Relaxed structures from a DFT study of these cases:
- Al on In's site with added H near the interface of amorphous HfO2 on amorphous In3GaZn2O8
- Al on In's site near the interface of amorphous HfO2 on amorphous In3GaZn2O8

They can include metastable forms and reference structures, such as a clean host or a free molecule. Learned potentials proposed many of the starting structures, and made any amorphous part.

A periodic cell (AlGa10Hf40In29O160Zn20, charge +2), relaxed in r2SCAN:
260
Lattice="11 0 0 0 11 0 0 0 26.6804" pbc="T T T"
O 4.345 5.719 0.342
In 1.724 9.225 0.267
O 5.075 10.991 0.51
Ga 0.835 4.065 0.74
O 3.477 8.24 0.734
O 10.51 5.379 0.923
In 9.631 1.815 0.955
Zn 5.092 1.861 1.067
O 0.403 7.77 1.136
O 6.999 5.279 1.44
Zn 6.906 7.369 1.425
O 7.417 9.644 1.484
O 8.852 7.326 1.583
In 9.612 9.372 1.804
In 1.89 0.935 1.949
O 0.58 2.59 1.908
O 0.699 10.198 1.906
O 1.941 5.03 1.987
In 4.875 9.49 1.957
In 3.664 6.491 2.127
Zn 7.227 0.413 2.274
In 8.88 5.258 2.35
O 3.573 2.147 2.377
Ga 0.732 6.435 2.409
O 9.234 0.39 2.489
O 6.412 2.261 2.532
Zn 5.914 4.108 2.477
O 9.136 3.191 2.77
O 5.397 7.594 2.775
O 3.137 10.402 2.921
Zn 3.02 3.771 3.259
O 2.114 7.312 3.316
O 4.589 5.007 3.503
O 5.796 10.697 3.54
O 10.514 5.9 3.68
In 1.549 9.236 3.691
Zn 4.264 0.867 3.785
O 10.274 9.076 3.913
Zn 7.743 2.436 3.981
In 10.979 3.384 3.968
O 0.665 1.281 4.264
O 7.899 5.63 4.257
In 9.95 0.111 4.528
In 5.804 6.582 4.67
In 9.271 7.366 4.71
O 1.866 3.869 4.786
O 7.317 8.096 4.919
O 8.021 0.7 4.964
In 6.657 9.95 5.311
O 3.513 1.371 5.438
O 9.788 3.661 5.646
O 7.064 3.112 5.702
O 3.866 6.921 5.683
O 1.876 9.307 5.748
Ga 8.097 4.664 5.872
In 2.646 5.249 6.118
In 1.552 1.229 6.184
O 6.34 5.532 6.397
O 4.766 9.724 6.354
O 10.7 0.042 6.55
Ga 3.376 8.483 6.505
O 9.965 7.917 6.607
Ga 4.28 0.451 6.841
Zn 5.499 3.633 6.89
In 7.65 1.443 6.971
Zn 0.371 9.188 6.979
O 7.476 10.363 7.202
O 0.998 5.519 7.333
O 5.574 1.614 7.385
O 3.813 4.301 7.522
O 8.842 5.318 7.493
In 10.58 3.965 7.639
O 2.749 0.38 7.848
O 0.86 2.275 7.923
Ga 9.238 7.035 7.997
O 9.116 2.311 8.118
Zn 6.431 6.082 8.208
O 2.828 8.142 8.264
In 10.383 0.577 8.578
Zn 1.537 6.699 8.722
O 6.331 4.12 8.828
O 7.632 7.544 8.82
O 0.557 9.685 8.914
In 7 9.669 9.053
Zn 2.172 2.014 9.313
Zn 5.413 1.394 9.376
O 10.564 7.045 9.396
In 2.732 9.939 9.436
O 4.98 10.461 9.536
In 4.296 4.563 9.568
O 7.275 1.234 9.666
In 8.026 3.392 9.73
O 9.042 10.026 9.713
O 10.059 4.261 9.795
O 4.003 2.532 9.871
O 5.293 6.475 9.859
O 2.559 5.896 10.221
Ga 10.417 8.819 10.225
O 10.478 1.024 10.597
O 2.315 0.549 10.713
Ga 9.809 5.904 10.835
In 7.04 7.116 11.048
O 1.682 3.081 11.131
O 6.61 9.14 11.127
In 8.46 0.567 11.209
O 8.023 5.299 11.209
In 3.82 7.258 11.189
O 9.179 7.738 11.399
O 3.488 9.216 11.404
In 10.649 2.946 11.495
Ga 5.109 10.178 11.509
O 8.531 2.682 11.724
O 0.605 9.065 11.688
Zn 0.837 0.145 11.93
In 3.528 1.977 11.891
O 4.017 4.221 12.002
In 1.978 4.926 12.042
O 5.408 0.925 12.222
O 10.833 5.191 12.211
O 5.399 6.803 12.587
Zn 8.063 4.163 12.9
O 8.153 10.703 13.036
O 10.889 1.525 13.122
O 2.36 6.835 13.087
Ga 5.026 5.098 13.23
In 9.194 8.815 13.23
Al 1.144 8.32 13.257
O 2.58 0.997 13.54
O 5.147 9.844 13.601
O 6.39 4.054 13.782
O 0.082 9.943 13.827
O 1.331 3.994 13.934
O 10.736 7.405 13.857
Zn 5.891 8.088 14.03
O 7.737 7.684 14.084
Hf 6.291 0.429 14.214
Zn 3.339 10.356 14.31
O 9.218 4.447 14.42
Hf 10.948 5.516 14.391
Zn 9.639 0.871 14.492
Hf 1.229 2.159 14.608
O 2.19 8.748 14.674
O 4.253 5.29 14.915
O 5.156 1.911 15.085
O 0.173 10.517 15.194
Hf 3.113 6.976 15.314
O 8.011 0.497 15.367
Zn 8.241 6.678 15.604
O 10.503 2.321 15.657
O 4.85 7.97 15.667
Hf 5.78 3.885 15.777
O 1.469 5.904 15.82
O 5.768 10.711 16.12
O 2.436 2.364 16.213
O 9.961 5.895 16.237
O 2.978 10.743 16.232
O 7.448 2.817 16.378
O 6.847 5.473 16.379
Hf 9.267 3.782 16.452
Hf 1.376 9.573 16.75
Hf 4.287 1.165 16.845
O 7.62 7.935 17.046
O 2.46 7.856 17.237
Hf 5.787 8.917 17.21
Hf 7.773 0.914 17.317
O 4.599 3.391 17.329
O 10.763 8.227 17.391
O 0.137 4.088 17.575
O 9.465 10.677 17.645
Hf 0.597 6.345 17.665
Hf 2.031 3.296 17.916
O 9.239 2.092 18.19
O 8.614 4.647 18.18
O 5.923 1.26 18.281
Hf 9.013 8.799 18.348
Hf 7.056 6.005 18.356
O 5.285 7.382 18.434
O 1.263 10.622 18.45
O 4.46 9.911 18.494
O 7.2 10.028 18.499
O 3.347 1.84 18.663
O 2.165 5.177 18.697
O 0.89 2.107 19.105
Hf 10.472 0.551 19.223
O 5.96 4.788 19.33
Hf 5.223 2.974 19.445
Hf 10.036 3.675 19.441
Hf 3.625 8.152 19.442
O 10.663 5.853 19.498
O 8.325 7.18 19.492
O 1.505 7.714 19.745
O 10.001 9.479 19.988
Hf 5.888 10.703 20.036
Hf 2.484 0.665 20.108
O 6.82 2.4 20.48
Hf 1.524 5.772 20.649
O 4.502 1.028 20.722
O 9.803 1.935 20.676
O 8.686 4.496 20.71
O 3.626 6.543 20.659
O 2.701 9.711 20.754
O 5.053 9.024 20.89
O 0.612 0.174 20.995
O 0.475 3.975 21.022
O 4.28 3.67 21.137
Hf 9.278 6.337 21.157
Hf 0.689 9.06 21.205
O 7.311 10.629 21.381
O 2.278 1.912 21.72
O 0.097 6.968 21.867
Hf 7.479 3.451 21.983
Hf 0.287 2.126 22.088
O 8.016 7.604 22.094
Hf 4.397 5.473 22.235
O 6.411 5.175 22.386
O 2.249 5.619 22.538
Hf 3.894 9.119 22.621
Hf 4.139 2.135 22.66
Hf 8.196 9.515 22.679
O 1.956 8.545 22.829
O 10.214 9.381 22.797
O 4.193 0.018 23.115
O 8.864 5.359 23.072
O 6.184 2.334 23.237
O 8.902 2.594 23.254
O 4.803 7.351 23.267
O 4.029 4.033 23.63
O 0.59 0.659 23.717
O 0.435 3.238 23.806
Hf 7.257 6.569 23.81
Hf 1.351 6.845 23.843
O 7.268 8.631 24.274
O 8.615 10.908 24.256
Hf 9.724 4.193 24.539
O 3.208 1.817 24.559
Hf 7.521 1.689 24.678
Hf 10.505 10.231 24.699
O 6.134 0.174 24.92
O 10.932 5.888 24.913
O 3.749 9.179 24.858
O 5.754 5.776 25.004
O 2.808 6.286 25.057
O 0.582 8.481 25.245
Hf 4.128 0.104 25.265
Hf 1.17 1.882 25.262
O 8.04 3.499 25.47
O 8.406 6.244 25.493
Hf 3.866 4.293 25.606
Hf 4.49 7.361 25.608
Hf 7.28 9.88 26.088
O 10.846 0.553 26.201
O 10.596 3.112 26.194
O 9.287 9.136 26.223
O 5.31 3.122 26.332
O 2.172 3.488 26.285
Zn 6.768 4.669 26.312
Hf 10.028 7.097 26.362
O 2.384 0.283 26.503
O 7.927 0.956 26.646
O 6.042 8.275 26.571

A periodic cell (AlGa10Hf40In29O160Zn20, charge +2), relaxed in r2SCAN:
260
Lattice="11 0 0 0 11 0 0 0 26.6804" pbc="T T T"
O 4.348 5.707 0.34
In 1.729 9.22 0.266
O 5.079 10.977 0.513
Ga 0.837 4.058 0.743
O 3.478 8.229 0.742
O 10.521 5.377 0.928
In 9.631 1.804 0.954
Zn 5.096 1.852 1.05
O 0.409 7.764 1.138
O 6.996 5.273 1.448
Zn 6.915 7.367 1.423
O 7.428 9.624 1.485
O 8.861 7.319 1.587
In 9.624 9.366 1.809
O 0.587 2.582 1.913
O 0.715 10.182 1.923
In 1.893 0.921 1.957
O 1.945 5.016 1.999
In 4.879 9.476 1.958
In 3.671 6.477 2.124
Zn 7.233 0.397 2.254
In 8.886 5.255 2.341
O 3.577 2.135 2.363
Ga 0.739 6.429 2.407
O 9.243 0.382 2.499
O 6.398 2.24 2.538
Zn 5.917 4.093 2.479
O 9.134 3.184 2.758
O 5.405 7.582 2.78
O 3.151 10.392 2.939
Zn 3.02 3.752 3.251
O 2.126 7.293 3.326
O 4.588 4.99 3.507
O 5.818 10.676 3.545
O 10.53 5.884 3.685
In 1.573 9.22 3.715
Zn 4.302 0.869 3.76
In 10.975 3.38 3.949
O 10.294 9.064 3.922
Zn 7.759 2.396 3.957
O 7.92 5.631 4.244
O 0.673 1.272 4.261
In 9.975 0.092 4.544
In 5.823 6.571 4.658
In 9.298 7.356 4.724
O 1.869 3.806 4.796
O 7.339 8.077 4.948
O 8.047 0.678 4.97
In 6.678 9.935 5.318
O 3.552 1.377 5.413
O 9.804 3.66 5.642
O 7.086 3.09 5.665
O 3.894 6.894 5.704
Ga 8.118 4.646 5.843
O 1.894 9.232 5.782
In 2.646 5.235 6.079
In 1.586 1.331 6.162
O 6.355 5.49 6.361
O 4.782 9.705 6.367
Ga 3.406 8.448 6.532
O 10.751 0.057 6.574
O 10 7.951 6.613
Ga 4.296 0.443 6.815
Zn 5.509 3.601 6.801
In 7.66 1.438 6.963
Zn 0.401 9.218 7.022
O 7.498 10.359 7.211
O 1.002 5.52 7.299
O 5.589 1.598 7.381
O 3.811 4.214 7.433
O 8.856 5.355 7.463
In 10.573 3.98 7.646
O 2.753 0.396 7.803
O 0.877 2.313 7.913
Ga 9.281 7.061 7.997
O 9.111 2.333 8.097
Zn 6.549 6.037 8.158
O 2.879 8.112 8.323
In 10.391 0.627 8.575
Zn 1.532 6.67 8.708
O 6.372 4.084 8.775
O 7.667 7.542 8.814
O 0.578 9.694 9.01
In 7.02 9.657 9.062
Zn 2.156 2.057 9.333
Zn 5.435 1.406 9.376
In 4.338 4.519 9.446
O 10.617 7.077 9.4
In 2.78 9.99 9.381
O 5.027 10.471 9.523
O 7.294 1.26 9.711
O 9.03 10.065 9.74
In 8.037 3.367 9.755
O 10.049 4.264 9.811
O 5.334 6.423 9.753
O 4.009 2.534 9.892
O 2.615 5.749 10.126
Ga 10.373 8.868 10.261
O 10.436 1.139 10.559
O 2.352 0.56 10.677
Ga 9.807 5.899 10.807
In 3.82 7.294 10.895
In 6.984 7.05 11.047
O 1.587 2.972 11.114
O 6.579 9.066 11.122
O 8.011 5.284 11.206
In 8.485 0.6 11.266
O 9.173 7.699 11.327
O 3.486 9.226 11.305
Ga 5.112 10.164 11.513
In 10.583 2.976 11.666
Zn 0.847 0.315 11.838
O 8.486 2.708 11.795
In 3.558 1.955 11.929
In 1.95 4.792 11.942
O 0.175 9.425 12.026
O 3.942 4.12 12.111
O 5.437 0.906 12.217
O 10.859 5.27 12.198
O 2.036 7.281 12.372
O 5.203 6.785 12.51
Zn 8.004 4.221 12.941
O 8.122 10.62 13.034
O 10.781 1.371 13.135
In 9.045 8.737 13.13
Ga 4.891 5.122 13.288
Al 1.02 8.457 13.269
O 2.55 0.948 13.505
O 2.199 6.315 13.494
O 5.118 9.833 13.578
O 6.324 4.129 13.79
O 1.132 3.828 13.903
O 7.625 7.539 13.963
O 10.667 7.578 13.959
Zn 5.79 8.04 13.966
Hf 6.276 0.41 14.236
Zn 3.317 10.335 14.323
O 9.231 4.542 14.392
Hf 0.017 5.55 14.39
O 2.161 8.701 14.609
Zn 9.716 0.631 14.688
Hf 1.121 1.968 14.682
O 4.254 5.33 15.031
O 5.147 1.913 15.077
O 0.402 10.789 15.309
O 7.988 0.431 15.386
Hf 3.099 7.009 15.495
Zn 8.232 6.684 15.562
O 10.38 2.331 15.668
O 4.852 8.004 15.661
Hf 5.768 3.892 15.785
O 1.476 5.822 15.901
O 5.734 10.713 16.116
O 2.397 2.326 16.212
O 9.974 5.939 16.223
O 3.023 10.685 16.252
O 7.443 2.81 16.359
Hf 9.24 3.833 16.42
O 6.88 5.457 16.377
Hf 1.28 9.725 16.738
Hf 4.264 1.17 16.843
O 7.623 7.952 17.011
Hf 5.787 8.933 17.216
Hf 7.762 0.936 17.33
O 4.573 3.391 17.323
O 2.449 7.849 17.289
O 10.757 8.264 17.392
O 0.094 4.087 17.577
Hf 0.573 6.375 17.685
O 9.458 10.691 17.655
Hf 1.988 3.304 17.901
O 8.603 4.656 18.181
O 5.902 1.268 18.275
O 9.19 2.086 18.251
Hf 9.002 8.811 18.343
Hf 7.051 6.009 18.35
O 5.268 7.383 18.413
O 4.459 9.912 18.511
O 7.189 10.038 18.501
O 1.238 10.684 18.483
O 3.315 1.851 18.664
O 2.137 5.165 18.721
O 0.851 2.144 19.129
Hf 10.435 0.569 19.255
O 5.945 4.789 19.312
Hf 5.196 2.981 19.438
Hf 10.016 3.682 19.442
Hf 3.593 8.158 19.42
O 10.644 5.86 19.506
O 8.312 7.192 19.485
O 1.475 7.716 19.756
O 9.983 9.489 19.997
Hf 5.871 10.708 20.042
Hf 2.46 0.68 20.116
O 6.79 2.399 20.482
O 4.481 1.034 20.723
O 9.774 1.953 20.713
O 8.656 4.51 20.707
Hf 1.506 5.774 20.657
O 3.612 6.56 20.656
O 2.682 9.717 20.747
O 5.043 9.031 20.896
O 0.592 0.188 21.017
O 4.265 3.677 21.135
O 0.439 3.996 21.05
Hf 9.266 6.342 21.157
Hf 0.673 9.067 21.21
O 7.3 10.633 21.386
O 2.264 1.928 21.731
O 0.082 6.973 21.88
Hf 7.473 3.442 21.977
Hf 0.273 2.144 22.101
O 8.003 7.607 22.096
Hf 4.391 5.478 22.223
O 6.405 5.17 22.386
O 2.247 5.623 22.541
Hf 3.885 9.118 22.612
Hf 4.13 2.14 22.658
Hf 8.184 9.519 22.684
O 1.946 8.549 22.83
O 10.2 9.385 22.806
O 4.181 0.018 23.116
O 8.861 5.363 23.078
O 6.177 2.335 23.244
O 8.889 2.599 23.272
O 4.794 7.351 23.27
O 4.025 4.039 23.625
O 0.582 0.662 23.73
O 0.428 3.243 23.825
Hf 7.255 6.564 23.808
Hf 1.347 6.847 23.843
O 7.264 8.626 24.282
O 8.605 10.909 24.27
Hf 9.714 4.197 24.549
O 3.206 1.821 24.564
Hf 7.508 1.695 24.688
Hf 10.499 10.231 24.704
O 6.128 0.171 24.923
O 10.93 5.889 24.918
O 3.742 9.176 24.864
O 5.754 5.775 25.004
O 2.802 6.284 25.064
O 0.579 8.482 25.249
Hf 4.123 0.101 25.262
Hf 1.166 1.88 25.269
O 8.042 3.493 25.496
O 8.406 6.236 25.5
Hf 3.865 4.286 25.6
Hf 4.487 7.357 25.603
Hf 7.276 9.873 26.088
O 10.846 0.547 26.215
O 10.595 3.108 26.204
O 9.286 9.131 26.228
O 5.315 3.114 26.321
O 2.173 3.486 26.289
Zn 6.764 4.674 26.316
Hf 10.03 7.098 26.361
O 2.386 0.278 26.51
O 6.035 8.27 26.578
O 7.914 0.948 26.663

A periodic cell (AlGa10Hf40In29O160Zn20, charge +2), relaxed in r2SCAN:
260
Lattice="11 0 0 0 11 0 0 0 26.6804" pbc="T T T"
O 4.343 5.702 0.343
In 1.726 9.217 0.262
O 5.077 10.981 0.513
Ga 0.837 4.057 0.742
O 3.471 8.224 0.741
In 9.632 1.806 0.949
O 10.518 5.375 0.93
Zn 5.087 1.856 1.04
O 0.404 7.763 1.141
O 6.987 5.27 1.446
Zn 6.909 7.364 1.424
O 7.428 9.62 1.482
O 8.856 7.313 1.595
In 9.616 9.364 1.805
In 1.885 0.925 1.946
O 0.574 2.585 1.91
In 4.873 9.47 1.948
O 0.704 10.186 1.912
O 1.937 5.009 2.01
In 3.661 6.473 2.124
Zn 7.227 0.404 2.227
O 3.563 2.145 2.346
In 8.874 5.249 2.338
Ga 0.728 6.424 2.408
O 9.235 0.384 2.493
O 6.376 2.238 2.545
Zn 5.901 4.093 2.471
O 9.117 3.18 2.757
O 5.396 7.576 2.78
O 3.146 10.396 2.923
Zn 3.008 3.746 3.265
O 2.114 7.291 3.325
O 4.575 4.984 3.51
O 5.815 10.675 3.527
Zn 4.307 0.878 3.728
O 10.521 5.868 3.687
In 1.563 9.222 3.691
In 10.956 3.388 3.946
O 10.281 9.061 3.914
Zn 7.74 2.394 3.959
O 0.663 1.279 4.247
O 7.905 5.619 4.248
In 9.968 0.095 4.53
In 5.81 6.559 4.658
In 9.282 7.35 4.712
O 1.853 3.786 4.817
O 7.323 8.067 4.942
O 8.035 0.672 4.968
In 6.666 9.928 5.296
O 3.548 1.411 5.374
O 9.781 3.635 5.645
O 7.058 3.084 5.674
O 3.88 6.89 5.696
Ga 8.095 4.639 5.85
O 1.879 9.243 5.751
In 1.576 1.379 6.139
In 2.635 5.231 6.09
O 4.761 9.72 6.338
O 6.333 5.49 6.376
Ga 3.389 8.458 6.494
O 10.745 0.062 6.552
O 9.966 7.952 6.604
Ga 4.284 0.464 6.759
Zn 5.494 3.605 6.839
In 7.645 1.429 6.953
Zn 0.382 9.21 6.984
O 7.449 10.352 7.205
O 0.978 5.53 7.283
O 5.573 1.586 7.395
O 3.79 4.221 7.462
O 8.841 5.342 7.458
In 10.555 3.979 7.644
O 2.754 0.438 7.77
O 0.86 2.313 7.916
Ga 9.248 7.052 7.984
O 9.079 2.309 8.116
Zn 6.488 6.039 8.182
O 2.857 8.15 8.278
In 10.382 0.604 8.552
Zn 1.529 6.694 8.683
O 6.333 4.093 8.8
O 7.626 7.532 8.794
O 0.571 9.674 8.97
In 7.006 9.649 9.057
Zn 2.146 2.061 9.339
In 2.746 10.007 9.306
Zn 5.403 1.367 9.371
O 10.59 7.05 9.377
In 4.293 4.539 9.487
O 4.946 10.419 9.62
O 7.259 1.187 9.723
O 9.035 10.029 9.695
In 7.999 3.341 9.768
O 10.032 4.231 9.791
O 5.278 6.465 9.818
O 4.012 2.527 9.891
O 2.553 5.788 10.108
Ga 10.361 8.817 10.223
O 10.47 1.075 10.543
O 2.358 0.531 10.668
Ga 9.765 5.85 10.797
In 6.994 7.053 11.043
O 1.644 3.033 11.107
O 6.629 9.106 11.121
In 8.511 0.547 11.247
O 7.962 5.224 11.181
In 3.788 7.132 11.152
O 9.115 7.629 11.296
O 3.492 9.21 11.421
In 10.626 2.93 11.587
Ga 5.242 10.244 11.573
Zn 0.865 0.169 11.831
O 8.521 2.658 11.786
In 3.567 2.025 11.919
O 3.978 4.254 12.038
In 1.921 4.869 12.002
O 0.156 9.252 11.962
O 5.489 0.989 12.241
O 10.782 5.19 12.202
O 5.363 6.813 12.577
O 2.651 9.469 12.582
O 2.322 6.823 12.758
Zn 7.999 4.17 12.925
O 10.92 1.368 13.09
In 9.225 8.706 13.1
O 8.286 10.614 13.056
Al 1.312 8.26 13.171
Ga 4.942 5.141 13.305
O 2.696 1.141 13.578
O 5.241 9.88 13.563
O 6.319 4.078 13.809
O 1.227 3.944 13.912
O 10.819 7.488 13.854
O 7.754 7.62 14.004
Zn 5.924 8.103 14.011
Hf 6.333 0.482 14.268
Zn 3.347 10.377 14.271
O 9.136 4.602 14.42
Hf 10.95 5.538 14.395
Zn 9.766 0.683 14.596
Hf 1.187 2.044 14.662
O 2.055 8.592 14.826
O 4.241 5.358 15.01
O 5.162 1.922 15.131
O 0.461 10.918 15.334
O 8.052 0.545 15.36
O 10.397 2.436 15.567
Zn 8.23 6.67 15.571
Hf 3.15 7.057 15.625
O 4.92 8.052 15.659
Hf 5.752 3.907 15.815
O 1.472 5.907 15.823
O 5.839 10.741 16.139
O 2.411 2.298 16.247
O 9.973 5.933 16.247
O 3.099 10.644 16.204
O 7.423 2.839 16.403
Hf 9.229 3.836 16.434
O 6.858 5.481 16.398
Hf 1.296 9.747 16.665
Hf 4.282 1.145 16.868
O 7.657 7.957 17.028
Hf 5.834 8.952 17.24
Hf 7.784 0.935 17.322
O 4.544 3.424 17.349
O 2.579 7.797 17.416
O 10.823 8.262 17.372
O 0.131 4.095 17.569
O 9.489 10.684 17.629
Hf 0.588 6.343 17.668
Hf 2.034 3.299 17.92
O 9.24 2.093 18.204
O 8.62 4.663 18.201
O 5.928 1.283 18.284
Hf 9.055 8.807 18.331
Hf 7.067 6.025 18.37
O 5.318 7.405 18.439
O 4.489 9.941 18.514
O 7.234 10.051 18.518
O 1.29 10.69 18.457
O 3.352 1.84 18.678
O 2.152 5.178 18.712
O 0.889 2.147 19.133
Hf 10.483 0.563 19.225
O 5.968 4.796 19.329
Hf 5.219 2.986 19.448
Hf 10.042 3.682 19.437
Hf 3.602 8.165 19.413
O 10.662 5.864 19.504
O 8.346 7.203 19.493
O 1.484 7.725 19.791
O 10.02 9.499 19.98
Hf 2.491 0.667 20.117
Hf 5.908 10.725 20.058
O 6.815 2.402 20.489
O 3.63 6.564 20.648
O 4.508 1.04 20.738
O 9.804 1.943 20.684
O 8.688 4.501 20.719
Hf 1.521 5.782 20.654
O 2.711 9.711 20.753
O 5.081 9.056 20.913
O 0.62 0.185 21.005
O 0.461 3.994 21.045
O 4.274 3.68 21.134
Hf 9.281 6.341 21.161
Hf 0.691 9.07 21.217
O 7.336 10.658 21.403
O 2.282 1.924 21.73
O 0.089 6.967 21.893
Hf 7.486 3.45 21.984
Hf 0.291 2.139 22.084
O 8.013 7.605 22.101
Hf 4.399 5.483 22.218
O 6.411 5.174 22.386
O 2.261 5.631 22.538
Hf 3.905 9.12 22.611
Hf 4.14 2.143 22.66
Hf 8.191 9.516 22.689
O 1.96 8.551 22.836
O 10.206 9.387 22.805
O 4.184 0.021 23.122
O 8.859 5.358 23.085
O 6.186 2.339 23.248
O 8.898 2.593 23.269
O 4.806 7.348 23.273
O 4.032 4.043 23.622
O 0.59 0.659 23.725
O 0.437 3.239 23.814
Hf 7.255 6.565 23.809
Hf 1.35 6.848 23.84
O 7.262 8.625 24.286
O 8.609 10.904 24.279
Hf 9.725 4.189 24.543
O 3.214 1.827 24.569
Hf 7.513 1.693 24.686
Hf 10.505 10.232 24.703
O 6.132 0.171 24.924
O 10.931 5.887 24.917
O 3.752 9.175 24.866
O 5.755 5.772 25.009
O 2.804 6.281 25.062
O 0.581 8.48 25.248
Hf 4.126 0.101 25.262
Hf 1.172 1.882 25.262
O 8.052 3.49 25.495
O 8.401 6.242 25.506
Hf 3.868 4.284 25.596
Hf 4.486 7.353 25.602
Hf 7.278 9.869 26.085
O 10.846 0.551 26.21
O 10.601 3.109 26.198
O 9.289 9.128 26.229
O 5.323 3.115 26.315
O 2.175 3.486 26.29
Zn 6.772 4.671 26.311
Hf 10.029 7.093 26.36
O 2.384 0.274 26.503
O 6.029 8.272 26.583
O 7.911 0.948 26.67
